Relaxed structures from a DFT study of SiMeCl3 adsorbed on bare Cu(111)

They can include metastable forms and reference structures, such as a clean host or a free molecule. Learned potentials proposed many of the starting structures, and made any amorphous part.

A slab (CCl3Cu64H3Si), relaxed in r2SCAN+rVV10 with the first 32 atoms held:
72
Lattice="10.07 0 0 -5.035 8.7209 0 0 0 27" pbc="T T F"
Cu 0 1.454 5
Cu 2.518 1.454 5
Cu 5.035 1.454 5
Cu 7.553 1.454 5
Cu -1.259 3.634 5
Cu 1.259 3.634 5
Cu 3.776 3.634 5
Cu 6.294 3.634 5
Cu -2.518 5.814 5
Cu 0 5.814 5
Cu 2.518 5.814 5
Cu 5.035 5.814 5
Cu -3.776 7.994 5
Cu -1.259 7.994 5
Cu 1.259 7.994 5
Cu 3.776 7.994 5
Cu 1.259 0.727 7.056
Cu 3.776 0.727 7.056
Cu 6.294 0.727 7.056
Cu 8.811 0.727 7.056
Cu 0 2.907 7.056
Cu 2.518 2.907 7.056
Cu 5.035 2.907 7.056
Cu 7.553 2.907 7.056
Cu -1.259 5.087 7.056
Cu 1.259 5.087 7.056
Cu 3.776 5.087 7.056
Cu 6.294 5.087 7.056
Cu -2.518 7.267 7.056
Cu 0 7.267 7.056
Cu 2.518 7.267 7.056
Cu 5.035 7.267 7.056
Cu 2.478 0.023 9.089
Cu 5.002 0.022 9.101
Cu 7.513 0.02 9.103
Cu 10.033 0.022 9.093
Cu 1.221 2.201 9.093
Cu 3.737 2.203 9.094
Cu 6.256 2.203 9.097
Cu 8.776 2.201 9.092
Cu -0.038 4.385 9.103
Cu 2.48 4.381 9.095
Cu 4.997 4.382 9.097
Cu 7.514 4.382 9.097
Cu -1.295 6.559 9.101
Cu 1.218 6.564 9.113
Cu 3.739 6.562 9.095
Cu 6.255 6.563 9.094
Cu -0.046 1.48 11.127
Cu 2.469 1.481 11.125
Cu 4.983 1.489 11.122
Cu 7.508 1.488 11.119
Cu -1.311 3.655 11.119
Cu 1.216 3.654 11.121
Cu 3.729 3.66 11.13
Cu 6.244 3.662 11.13
Cu -2.574 5.841 11.122
Cu 2.478 5.836 11.121
Cu 4.988 5.841 11.13
Cu -3.824 8.022 11.125
Cu -1.314 8.027 11.107
Cu 3.738 8.021 11.12
Cu -0.052 5.838 11.151
Cu 1.212 8.027 11.151
H -1.844 8.409 13.659
Cl -0.224 5.474 14.118
Cl 1.503 8.296 14.116
C -1.644 8.284 14.73
Si -0.095 7.335 14.974
H 3.479 0.552 15.183
H -2.486 7.756 15.181
Cl 0.322 7.081 16.951

A slab (CCl3Cu64H3Si), relaxed in r2SCAN+rVV10 with the first 32 atoms held:
72
Lattice="10.07 0 0 -5.035 8.7209 0 0 0 27" pbc="T T F"
Cu 0 1.454 5
Cu 2.518 1.454 5
Cu 5.035 1.454 5
Cu 7.553 1.454 5
Cu -1.259 3.634 5
Cu 1.259 3.634 5
Cu 3.776 3.634 5
Cu 6.294 3.634 5
Cu -2.518 5.814 5
Cu 0 5.814 5
Cu 2.518 5.814 5
Cu 5.035 5.814 5
Cu -3.776 7.994 5
Cu -1.259 7.994 5
Cu 1.259 7.994 5
Cu 3.776 7.994 5
Cu 1.259 0.727 7.056
Cu 3.776 0.727 7.056
Cu 6.294 0.727 7.056
Cu 8.811 0.727 7.056
Cu 0 2.907 7.056
Cu 2.518 2.907 7.056
Cu 5.035 2.907 7.056
Cu 7.553 2.907 7.056
Cu -1.259 5.087 7.056
Cu 1.259 5.087 7.056
Cu 3.776 5.087 7.056
Cu 6.294 5.087 7.056
Cu -2.518 7.267 7.056
Cu 0 7.267 7.056
Cu 2.518 7.267 7.056
Cu 5.035 7.267 7.056
Cu 2.481 0.022 9.093
Cu 4.997 0.022 9.093
Cu 7.514 0.022 9.095
Cu 10.033 0.022 9.095
Cu 1.221 2.2 9.096
Cu 3.739 2.199 9.09
Cu 6.256 2.2 9.094
Cu 8.774 2.201 9.098
Cu -0.038 4.382 9.096
Cu 2.478 4.386 9.101
Cu 5 4.386 9.1
Cu 7.516 4.382 9.095
Cu -1.296 6.565 9.09
Cu 1.224 6.562 9.102
Cu 3.739 6.559 9.113
Cu 6.254 6.562 9.102
Cu -0.047 1.482 11.131
Cu 2.471 1.481 11.127
Cu 4.987 1.481 11.126
Cu 7.504 1.482 11.13
Cu -1.306 3.66 11.13
Cu 1.206 3.655 11.121
Cu 3.73 3.654 11.107
Cu 6.251 3.655 11.121
Cu -2.556 5.841 11.118
Cu -0.056 5.841 11.118
Cu -3.82 8.029 11.119
Cu -1.306 8.023 11.127
Cu 1.208 8.03 11.12
Cu 3.728 8.032 11.119
Cu 2.464 5.84 11.151
Cu 4.994 5.84 11.15
H 3.768 3.051 13.655
Cl 2.083 5.946 14.11
Cl 5.391 5.98 14.11
C 3.765 3.287 14.725
Si 3.746 5.103 14.968
H 2.88 2.835 15.177
H 4.66 2.854 15.177
Cl 3.741 5.594 16.945

A slab (CCl3Cu64H3Si), relaxed in r2SCAN+rVV10 with the first 32 atoms held:
72
Lattice="10.07 0 0 -5.035 8.7209 0 0 0 27" pbc="T T F"
Cu 0 1.454 5
Cu 2.518 1.454 5
Cu 5.035 1.454 5
Cu 7.553 1.454 5
Cu -1.259 3.634 5
Cu 1.259 3.634 5
Cu 3.776 3.634 5
Cu 6.294 3.634 5
Cu -2.518 5.814 5
Cu 0 5.814 5
Cu 2.518 5.814 5
Cu 5.035 5.814 5
Cu -3.776 7.994 5
Cu -1.259 7.994 5
Cu 1.259 7.994 5
Cu 3.776 7.994 5
Cu 1.259 0.727 7.056
Cu 3.776 0.727 7.056
Cu 6.294 0.727 7.056
Cu 8.811 0.727 7.056
Cu 0 2.907 7.056
Cu 2.518 2.907 7.056
Cu 5.035 2.907 7.056
Cu 7.553 2.907 7.056
Cu -1.259 5.087 7.056
Cu 1.259 5.087 7.056
Cu 3.776 5.087 7.056
Cu 6.294 5.087 7.056
Cu -2.518 7.267 7.056
Cu 0 7.267 7.056
Cu 2.518 7.267 7.056
Cu 5.035 7.267 7.056
Cu 2.48 0.021 9.082
Cu 5.006 0.023 9.089
Cu 7.53 0.024 9.104
Cu 10.027 0.026 9.104
Cu 1.201 2.2 9.141
Cu 3.742 2.2 9.087
Cu 6.28 2.191 9.119
Cu 8.777 2.21 9.132
Cu -0.017 4.379 9.096
Cu 2.473 4.365 9.106
Cu 4.998 4.376 9.081
Cu 7.526 4.374 9.083
Cu -1.285 6.551 9.103
Cu 1.216 6.551 9.11
Cu 3.742 6.579 9.109
Cu 6.26 6.555 9.089
Cu 2.496 1.465 11.11
Cu 4.983 1.48 11.125
Cu -1.297 3.724 11.142
Cu 3.748 3.652 11.115
Cu 6.244 3.667 11.117
Cu -2.585 5.845 11.127
Cu 2.483 5.822 11.098
Cu 4.999 5.817 11.115
Cu -3.794 8.001 11.095
Cu -1.309 8.033 11.111
Cu 1.192 8.014 11.086
Cu -0.021 1.482 11.174
Cu 7.472 1.5 11.177
Cu 1.237 3.66 11.207
Cu -0.055 5.847 11.179
Cu 3.729 7.957 11.163
Cl 8.784 0.655 13.015
Si -0.576 4.488 13.239
Cl -0.072 6.48 13.841
Cl 1.172 3.438 13.867
H 7.882 2.988 14.347
H 7.317 4.671 14.331
C -1.884 4.027 14.483
H -1.502 4.166 15.497

A slab (CCl3Cu64H3Si), relaxed in r2SCAN+rVV10 with the first 32 atoms held:
72
Lattice="10.07 0 0 -5.035 8.7209 0 0 0 27" pbc="T T F"
Cu 0 1.454 5
Cu 2.518 1.454 5
Cu 5.035 1.454 5
Cu 7.553 1.454 5
Cu -1.259 3.634 5
Cu 1.259 3.634 5
Cu 3.776 3.634 5
Cu 6.294 3.634 5
Cu -2.518 5.814 5
Cu 0 5.814 5
Cu 2.518 5.814 5
Cu 5.035 5.814 5
Cu -3.776 7.994 5
Cu -1.259 7.994 5
Cu 1.259 7.994 5
Cu 3.776 7.994 5
Cu 1.259 0.727 7.056
Cu 3.776 0.727 7.056
Cu 6.294 0.727 7.056
Cu 8.811 0.727 7.056
Cu 0 2.907 7.056
Cu 2.518 2.907 7.056
Cu 5.035 2.907 7.056
Cu 7.553 2.907 7.056
Cu -1.259 5.087 7.056
Cu 1.259 5.087 7.056
Cu 3.776 5.087 7.056
Cu 6.294 5.087 7.056
Cu -2.518 7.267 7.056
Cu 0 7.267 7.056
Cu 2.518 7.267 7.056
Cu 5.035 7.267 7.056
Cu 2.497 0.019 9.12
Cu 5.001 0.013 9.109
Cu 7.509 0.013 9.107
Cu 10.04 0.019 9.081
Cu 1.226 2.205 9.095
Cu 3.747 2.186 9.117
Cu 6.25 2.189 9.113
Cu 8.783 2.201 9.088
Cu -0.033 4.377 9.066
Cu 2.485 4.387 9.095
Cu 5 4.378 9.098
Cu 7.523 4.378 9.087
Cu -1.289 6.569 9.112
Cu 1.235 6.557 9.132
Cu 3.734 6.55 9.118
Cu 6.26 6.561 9.091
Cu -0.052 1.471 11.12
Cu 2.443 1.489 11.136
Cu 7.54 1.494 11.109
Cu -1.31 3.651 11.118
Cu 1.194 3.665 11.113
Cu 3.746 3.656 11.11
Cu 6.26 3.666 11.12
Cu -2.571 5.824 11.119
Cu -0.061 5.803 11.104
Cu 5.016 5.837 11.121
Cu -3.832 8.015 11.121
Cu 3.757 8.029 11.11
Cu 5.007 1.503 11.173
Cu 2.5 5.834 11.211
Cu -1.333 7.991 11.178
Cu 1.252 8.015 11.153
Cl -0.036 8.7 13.012
Si 1.435 4.104 13.305
Cl 2.647 5.833 13.743
Cl 2.563 2.536 14.137
H -0.554 5.254 14.166
H -0.7 3.495 14.346
C -0.017 4.343 14.443
H 0.313 4.422 15.481

A slab (CCl3Cu64H3Si), relaxed in r2SCAN+rVV10 with the first 32 atoms held:
72
Lattice="10.07 0 0 -5.035 8.7209 0 0 0 27" pbc="T T F"
Cu 0 1.454 5
Cu 2.518 1.454 5
Cu 5.035 1.454 5
Cu 7.553 1.454 5
Cu -1.259 3.634 5
Cu 1.259 3.634 5
Cu 3.776 3.634 5
Cu 6.294 3.634 5
Cu -2.518 5.814 5
Cu 0 5.814 5
Cu 2.518 5.814 5
Cu 5.035 5.814 5
Cu -3.776 7.994 5
Cu -1.259 7.994 5
Cu 1.259 7.994 5
Cu 3.776 7.994 5
Cu 1.259 0.727 7.056
Cu 3.776 0.727 7.056
Cu 6.294 0.727 7.056
Cu 8.811 0.727 7.056
Cu 0 2.907 7.056
Cu 2.518 2.907 7.056
Cu 5.035 2.907 7.056
Cu 7.553 2.907 7.056
Cu -1.259 5.087 7.056
Cu 1.259 5.087 7.056
Cu 3.776 5.087 7.056
Cu 6.294 5.087 7.056
Cu -2.518 7.267 7.056
Cu 0 7.267 7.056
Cu 2.518 7.267 7.056
Cu 5.035 7.267 7.056
Cu 2.498 0.01 9.101
Cu 4.997 0.004 9.099
Cu 7.518 0.018 9.087
Cu 10.036 0.019 9.082
Cu 1.225 2.213 9.109
Cu 3.747 2.205 9.106
Cu 6.27 2.194 9.083
Cu 8.778 2.2 9.087
Cu -0.02 4.387 9.127
Cu 2.488 4.378 9.117
Cu 4.999 4.373 9.106
Cu 7.53 4.391 9.099
Cu 1.226 6.544 9.127
Cu -1.295 6.561 9.081
Cu 3.731 6.553 9.109
Cu 6.276 6.552 9.102
Cu -0.054 1.471 11.119
Cu 2.467 1.456 11.089
Cu 5.025 1.468 11.101
Cu 7.519 1.473 11.127
Cu -1.3 3.635 11.121
Cu 3.786 3.628 11.149
Cu 6.276 3.635 11.101
Cu 5.007 5.856 11.089
Cu -3.844 8.032 11.099
Cu 1.236 8.029 11.121
Cu 3.733 8.031 11.12
Cu 1.191 3.645 11.184
Cu -2.558 5.832 11.181
Cu -0.097 5.87 11.177
Cu 2.474 5.867 11.184
Cu -1.294 8.021 11.18
Cl 2.599 4.314 13.013
Si -1.253 6.541 13.219
Cl -1.485 8.577 13.843
Cl -3.107 5.681 13.854
H 0.041 4.806 14.398
H 0.91 6.35 14.385
C -0.071 5.886 14.499
H -0.471 6.12 15.488

A slab (CCl3Cu64H3Si), relaxed in rev-vdW-DF2 with the first 32 atoms held:
72
Lattice="10.204 0 0 -5.102 8.8369 0 0 0 27.3591" pbc="T T F"
Cu 0 1.473 5.066
Cu 2.551 1.473 5.066
Cu 5.102 1.473 5.066
Cu 7.653 1.473 5.066
Cu -1.276 3.682 5.066
Cu 1.276 3.682 5.066
Cu 3.826 3.682 5.066
Cu 6.378 3.682 5.066
Cu -2.551 5.891 5.066
Cu 0 5.891 5.066
Cu 2.551 5.891 5.066
Cu 5.102 5.891 5.066
Cu -3.826 8.1 5.066
Cu -1.276 8.1 5.066
Cu 1.276 8.1 5.066
Cu 3.826 8.1 5.066
Cu 1.276 0.737 7.15
Cu 3.826 0.737 7.15
Cu 6.378 0.737 7.15
Cu 8.928 0.737 7.15
Cu 0 2.946 7.15
Cu 2.551 2.946 7.15
Cu 5.102 2.946 7.15
Cu 7.653 2.946 7.15
Cu -1.276 5.155 7.15
Cu 1.276 5.155 7.15
Cu 3.826 5.155 7.15
Cu 6.378 5.155 7.15
Cu -2.551 7.364 7.15
Cu 0 7.364 7.15
Cu 2.552 7.364 7.15
Cu 5.102 7.364 7.15
Cu 2.515 0.021 9.209
Cu 5.072 0.02 9.217
Cu 7.618 0.019 9.219
Cu 10.171 0.02 9.213
Cu 1.242 2.228 9.213
Cu 3.792 2.229 9.214
Cu 6.344 2.229 9.216
Cu 8.897 2.228 9.213
Cu -0.033 4.439 9.219
Cu 2.518 4.437 9.214
Cu 5.068 4.438 9.216
Cu 7.619 4.438 9.216
Cu -1.308 6.644 9.217
Cu 1.24 6.648 9.226
Cu 3.794 6.647 9.214
Cu 6.343 6.648 9.214
Cu -0.039 1.496 11.277
Cu 2.51 1.496 11.276
Cu 5.059 1.501 11.273
Cu 7.614 1.501 11.27
Cu -1.319 3.701 11.27
Cu 1.239 3.7 11.271
Cu 3.787 3.705 11.279
Cu 6.335 3.706 11.279
Cu -2.597 5.915 11.273
Cu -0.044 5.913 11.289
Cu 2.517 5.911 11.27
Cu 5.062 5.915 11.279
Cu -3.866 8.124 11.276
Cu -1.321 8.127 11.258
Cu 1.235 8.127 11.289
Cu 3.792 8.123 11.271
H -1.768 8.385 13.91
Cl -0.076 5.486 14.414
Cl 1.589 8.37 14.413
C -1.58 8.277 14.992
Si 0 7.365 15.265
H 3.58 0.442 15.441
H -2.419 7.726 15.442
Cl 0.401 7.134 17.263

A slab (CCl3Cu64H3Si), relaxed in vdW-DF2 with the first 32 atoms held:
72
Lattice="10.6168 0 0 -5.3084 9.1944 0 0 0 28.4661" pbc="T T F"
Cu 0 1.533 5.271
Cu 2.655 1.533 5.271
Cu 5.308 1.533 5.271
Cu 7.963 1.533 5.271
Cu -1.327 3.831 5.271
Cu 1.327 3.831 5.271
Cu 3.981 3.831 5.271
Cu 6.636 3.831 5.271
Cu -2.655 6.13 5.271
Cu 0 6.13 5.271
Cu 2.655 6.13 5.271
Cu 5.308 6.13 5.271
Cu -3.981 8.428 5.271
Cu -1.327 8.428 5.271
Cu 1.327 8.428 5.271
Cu 3.981 8.428 5.271
Cu 1.327 0.766 7.439
Cu 3.981 0.766 7.439
Cu 6.636 0.766 7.439
Cu 9.289 0.766 7.439
Cu 0 3.065 7.439
Cu 2.655 3.065 7.439
Cu 5.308 3.065 7.439
Cu 7.963 3.065 7.439
Cu -1.327 5.363 7.439
Cu 1.327 5.363 7.439
Cu 3.981 5.363 7.439
Cu 6.636 5.363 7.439
Cu -2.655 7.662 7.439
Cu 0 7.662 7.439
Cu 2.655 7.662 7.439
Cu 5.308 7.662 7.439
Cu 2.628 0.014 9.583
Cu 5.287 0.014 9.586
Cu 7.939 0.013 9.59
Cu 10.593 0.013 9.587
Cu 1.304 2.31 9.587
Cu 3.957 2.312 9.587
Cu 6.612 2.312 9.588
Cu 9.267 2.31 9.587
Cu -0.023 4.609 9.588
Cu 2.632 4.609 9.587
Cu 5.285 4.61 9.589
Cu 7.938 4.609 9.588
Cu -1.351 6.906 9.585
Cu 1.304 6.909 9.591
Cu 3.959 6.909 9.587
Cu 6.611 6.909 9.586
Cu -0.023 1.544 11.745
Cu 2.631 1.543 11.743
Cu 5.282 1.546 11.74
Cu 7.94 1.546 11.74
Cu -1.353 3.84 11.738
Cu 1.306 3.839 11.737
Cu 3.958 3.842 11.746
Cu 6.611 3.844 11.746
Cu -2.682 6.142 11.738
Cu -0.026 6.139 11.737
Cu 2.635 6.139 11.736
Cu 5.285 6.142 11.746
Cu -4.005 8.44 11.742
Cu -1.356 8.442 11.725
Cu 1.302 8.442 11.743
Cu 3.961 8.44 11.74
H -1.822 8.416 14.58
Cl -0.018 5.589 15.224
Cl 1.524 8.584 15.241
C -1.687 8.34 15.662
Si -0.067 7.504 16.042
H 3.607 0.15 16.09
H -2.514 7.763 16.079
Cl 0.228 7.34 18.088

A slab (CCl3Cu64H3Si), relaxed in rev-vdW-DF2 with the first 32 atoms held:
72
Lattice="10.204 0 0 -5.102 8.8369 0 0 0 27.3591" pbc="T T F"
Cu 0 1.473 5.066
Cu 2.551 1.473 5.066
Cu 5.102 1.473 5.066
Cu 7.653 1.473 5.066
Cu -1.276 3.682 5.066
Cu 1.276 3.682 5.066
Cu 3.826 3.682 5.066
Cu 6.378 3.682 5.066
Cu -2.551 5.891 5.066
Cu 0 5.891 5.066
Cu 2.551 5.891 5.066
Cu 5.102 5.891 5.066
Cu -3.826 8.1 5.066
Cu -1.276 8.1 5.066
Cu 1.276 8.1 5.066
Cu 3.826 8.1 5.066
Cu 1.276 0.737 7.15
Cu 3.826 0.737 7.15
Cu 6.378 0.737 7.15
Cu 8.928 0.737 7.15
Cu 0 2.946 7.15
Cu 2.551 2.946 7.15
Cu 5.102 2.946 7.15
Cu 7.653 2.946 7.15
Cu -1.276 5.155 7.15
Cu 1.276 5.155 7.15
Cu 3.826 5.155 7.15
Cu 6.378 5.155 7.15
Cu -2.551 7.364 7.15
Cu 0 7.364 7.15
Cu 2.552 7.364 7.15
Cu 5.102 7.364 7.15
Cu 2.535 0.016 9.238
Cu 5.071 0.012 9.23
Cu 7.612 0.011 9.225
Cu 10.178 0.017 9.199
Cu 1.245 2.233 9.212
Cu 3.802 2.213 9.235
Cu 6.336 2.216 9.231
Cu 8.904 2.228 9.205
Cu -0.027 4.432 9.186
Cu 2.517 4.443 9.218
Cu 5.071 4.434 9.215
Cu 7.626 4.434 9.205
Cu 1.255 6.644 9.249
Cu 3.788 6.635 9.235
Cu 6.347 6.645 9.209
Cu -1.302 6.655 9.23
Cu -0.055 5.876 11.245
Cu -0.046 1.485 11.267
Cu 2.482 1.504 11.277
Cu 5.079 1.525 11.319
Cu 7.647 1.512 11.255
Cu -1.323 3.696 11.263
Cu 1.214 3.705 11.269
Cu 3.8 3.703 11.254
Cu 6.348 3.712 11.269
Cu -2.599 5.898 11.268
Cu 5.087 5.911 11.269
Cu -3.877 8.118 11.27
Cu -1.346 8.091 11.323
Cu 1.278 8.117 11.297
Cu 3.813 8.132 11.259
Cu 2.542 5.912 11.351
Cl -0.029 8.816 13.167
Si 1.405 4.076 13.498
Cl 2.586 5.846 13.922
Cl 2.571 2.523 14.338
H -0.622 5.184 14.37
H -0.723 3.407 14.55
C -0.059 4.279 14.646
H 0.279 4.365 15.69

A slab (CCl3Cu64H3Si), relaxed in vdW-DF2 with the first 32 atoms held:
72
Lattice="10.6168 0 0 -5.3084 9.1944 0 0 0 28.4661" pbc="T T F"
Cu 0 1.533 5.271
Cu 2.655 1.533 5.271
Cu 5.308 1.533 5.271
Cu 7.963 1.533 5.271
Cu -1.327 3.831 5.271
Cu 1.327 3.831 5.271
Cu 3.981 3.831 5.271
Cu 6.636 3.831 5.271
Cu -2.655 6.13 5.271
Cu 0 6.13 5.271
Cu 2.655 6.13 5.271
Cu 5.308 6.13 5.271
Cu -3.981 8.428 5.271
Cu -1.327 8.428 5.271
Cu 1.327 8.428 5.271
Cu 3.981 8.428 5.271
Cu 1.327 0.766 7.439
Cu 3.981 0.766 7.439
Cu 6.636 0.766 7.439
Cu 9.289 0.766 7.439
Cu 0 3.065 7.439
Cu 2.655 3.065 7.439
Cu 5.308 3.065 7.439
Cu 7.963 3.065 7.439
Cu -1.327 5.363 7.439
Cu 1.327 5.363 7.439
Cu 3.981 5.363 7.439
Cu 6.636 5.363 7.439
Cu -2.655 7.662 7.439
Cu 0 7.662 7.439
Cu 2.655 7.662 7.439
Cu 5.308 7.662 7.439
Cu 2.652 0.008 9.61
Cu 5.289 0.007 9.618
Cu 7.928 0.003 9.599
Cu 10.602 0.012 9.565
Cu 1.307 2.329 9.595
Cu 3.97 2.293 9.607
Cu 6.601 2.295 9.604
Cu 9.278 2.311 9.564
Cu -0.002 4.593 9.571
Cu 2.613 4.604 9.603
Cu 5.288 4.611 9.576
Cu 7.947 4.607 9.569
Cu -1.344 6.924 9.599
Cu 1.311 6.911 9.613
Cu 3.96 6.899 9.591
Cu 6.614 6.905 9.575
Cu -0.035 1.524 11.714
Cu 2.596 1.55 11.712
Cu 7.985 1.567 11.702
Cu -1.367 3.833 11.707
Cu 3.982 3.853 11.696
Cu 6.625 3.86 11.727
Cu -2.692 6.121 11.724
Cu -0.04 6.1 11.675
Cu 5.305 6.141 11.735
Cu -4.022 8.432 11.729
Cu 3.991 8.44 11.729
Cu 5.309 1.61 11.785
Cu 2.674 6.148 11.751
Cu -1.412 8.387 11.788
Cu 1.379 8.416 11.764
Cu 1.28 3.841 11.86
Cl -0.009 9.163 13.682
Si 1.378 3.971 14.195
Cl 2.507 5.726 14.764
Cl 2.514 2.325 14.963
H -0.762 4.935 15.008
H -0.794 3.159 15.085
C -0.18 4.046 15.263
H 0.089 4.086 16.321
